Relaxed structures: Fm-3m Ag(111) on I4/mmm Bi2O2Se(103)

9 cells of Ag(111) on 2 of Bi2O2Se(103), with [1-32] along [010]; the film is strained by +2.5% and −1.5% in the plane and −0.2% along its normal. The learned potential PET-MAD placed the film on the substrate, for up to three pairs of terminations. DFT then relaxed up to 6 Å on each side of the interface, with the rest of the substrate held and the rest of the film rigid, and the same atoms of each slab alone.

The interface (Ag45Bi32O32Se16), relaxed in r2SCAN+rVV10:
125
Lattice="-7.769 0 0 -1.9422 -8.4443 0 0 0 46.08" pbc="T T F"
O -7.798 -1.759 6.83
O -3.913 -1.759 6.83
Bi -7.792 -3.998 7.359
Bi -3.908 -3.998 7.359
Se -5.839 -6.453 7.624
Se -1.955 -6.453 7.624
Bi -5.907 -0.922 7.663
Bi -2.022 -0.922 7.663
O -5.847 -3.067 8.168
O -1.963 -3.067 8.168
O -7.778 -4.306 9.554
O -3.894 -4.306 9.554
Bi -7.773 -6.596 9.957
Bi -3.889 -6.596 9.957
Se -7.743 -0.81 10.188
Se -3.859 -0.81 10.188
Bi -5.838 -3.462 10.507
Bi -1.953 -3.462 10.507
O -5.835 -5.647 10.975
O -1.95 -5.647 10.975
O -7.769 -7.039 12.339
O -3.885 -7.039 12.339
Bi -5.827 -0.848 12.874
Bi -1.942 -0.848 12.874
Se -7.769 -3.487 13.042
Se -3.885 -3.487 13.042
Bi -5.827 -6.126 13.209
Bi -1.942 -6.126 13.209
O -5.827 -8.379 13.745
O -1.942 -8.379 13.745
O -5.827 -1.275 15.151
O -1.942 -1.275 15.151
Bi -5.827 -3.528 15.686
Bi -1.942 -3.528 15.686
Se -7.769 -6.167 15.854
Se -3.884 -6.167 15.854
Bi -7.769 -0.362 16.021
Bi -3.884 -0.362 16.021
O -7.769 -2.615 16.556
O -3.885 -2.615 16.556
O -5.827 -3.955 17.962
O -1.942 -3.955 17.962
Bi -5.827 -6.208 18.498
Bi -1.942 -6.208 18.498
Se -5.827 -0.403 18.665
Se -1.942 -0.403 18.665
Bi -7.769 -3.042 18.832
Bi -3.885 -3.042 18.832
O -7.769 -5.295 19.368
O -3.885 -5.295 19.368
O -5.827 -6.636 20.774
O -1.942 -6.636 20.774
Bi -7.769 -0.444 21.309
Bi -3.885 -0.444 21.309
Se -5.827 -3.084 21.477
Se -1.942 -3.084 21.477
Bi -7.769 -5.723 21.644
Bi -3.885 -5.723 21.644
O -7.769 -7.976 22.18
O -3.885 -7.976 22.18
O -3.885 -0.871 23.578
O -7.768 -0.848 23.586
Bi -7.784 -3.078 24.045
Bi -3.866 -3.128 24.132
Se -5.837 -5.816 24.273
Se -1.932 -5.814 24.266
Bi -7.752 -8.403 24.426
Bi -3.88 -8.335 24.476
O -5.805 -2.227 24.927
O -1.957 -2.201 24.931
O -7.774 -3.528 26.272
O -3.876 -3.554 26.437
Bi -7.774 -5.711 26.729
Se -7.787 -0.162 27.072
Bi -3.873 -5.756 27.248
Bi -5.831 -2.6 27.188
Bi -1.917 -2.554 27.218
Se -3.883 -0.128 27.33
O -5.961 -4.872 27.669
O -1.803 -4.91 27.715
Ag -6.991 -7.536 29.805
Ag -0.085 -0.01 29.776
Ag -1.356 -5.602 29.931
Ag -2.905 -0.931 29.901
Ag -4.149 -6.563 30.012
Ag -6.352 -4.695 29.962
Ag -3.553 -3.753 29.984
Ag -0.715 -2.787 30.044
Ag -5.694 -1.881 30.065
Ag -3.662 -8.199 32.24
Ag -8.631 -7.259 32.172
Ag -5.856 -6.329 32.258
Ag -3.016 -5.372 32.305
Ag -7.992 -4.446 32.285
Ag -5.204 -3.514 32.306
Ag -2.408 -2.54 32.278
Ag -7.347 -1.582 32.304
Ag -4.532 -0.654 32.286
Ag -5.343 -7.929 34.606
Ag -2.538 -6.991 34.606
Ag -7.501 -6.052 34.606
Ag -4.696 -5.114 34.606
Ag -1.89 -4.176 34.606
Ag -6.854 -3.238 34.606
Ag -4.048 -2.299 34.606
Ag -1.243 -1.361 34.606
Ag -6.206 -0.423 34.606
Ag -6.998 -7.664 36.937
Ag -4.192 -6.726 36.937
Ag -1.387 -5.788 36.937
Ag -6.35 -4.849 36.937
Ag -3.545 -3.911 36.937
Ag -0.74 -2.973 36.937
Ag -5.703 -2.035 36.937
Ag -2.897 -1.096 36.937
Ag -0.092 -0.158 36.937
Ag -3.686 -8.333 39.287
Ag -8.65 -7.395 39.287
Ag -5.844 -6.457 39.287
Ag -3.039 -5.519 39.287
Ag -8.002 -4.58 39.287
Ag -5.197 -3.642 39.287
Ag -2.392 -2.704 39.287
Ag -7.355 -1.765 39.287
Ag -4.55 -0.827 39.287

The strained slab of Fm-3m Ag(111) alone (Ag45), relaxed in r2SCAN+rVV10:
45
Lattice="-7.769 0 0 -1.9422 -8.4443 0 0 0 22.4" pbc="T T F"
Ag -6.975 -7.508 6.518
Ag -4.169 -6.568 6.517
Ag -1.363 -5.63 6.518
Ag -6.328 -4.693 6.518
Ag -3.522 -3.754 6.518
Ag -0.716 -2.815 6.518
Ag -5.68 -1.879 6.518
Ag -2.874 -0.939 6.519
Ag -0.069 -0.001 6.519
Ag -3.661 -8.181 8.868
Ag -8.624 -7.242 8.869
Ag -5.819 -6.304 8.868
Ag -3.014 -5.366 8.868
Ag -7.977 -4.427 8.868
Ag -5.172 -3.49 8.867
Ag -2.366 -2.552 8.868
Ag -7.329 -1.613 8.868
Ag -4.523 -0.675 8.868
Ag -5.311 -7.924 11.202
Ag -2.505 -6.986 11.202
Ag -7.469 -6.048 11.202
Ag -4.663 -5.109 11.202
Ag -1.858 -4.171 11.202
Ag -6.821 -3.233 11.202
Ag -4.016 -2.295 11.202
Ag -1.21 -1.357 11.202
Ag -6.174 -0.418 11.202
Ag -6.965 -7.66 13.533
Ag -4.16 -6.721 13.533
Ag -1.354 -5.783 13.533
Ag -6.318 -4.845 13.533
Ag -3.512 -3.907 13.533
Ag -0.707 -2.968 13.533
Ag -5.67 -2.03 13.533
Ag -2.865 -1.092 13.533
Ag -0.059 -0.153 13.533
Ag -3.654 -8.329 15.883
Ag -8.617 -7.39 15.883
Ag -5.812 -6.452 15.883
Ag -3.006 -5.514 15.883
Ag -7.97 -4.576 15.883
Ag -5.164 -3.637 15.883
Ag -2.359 -2.699 15.883
Ag -7.322 -1.761 15.883
Ag -4.517 -0.823 15.883
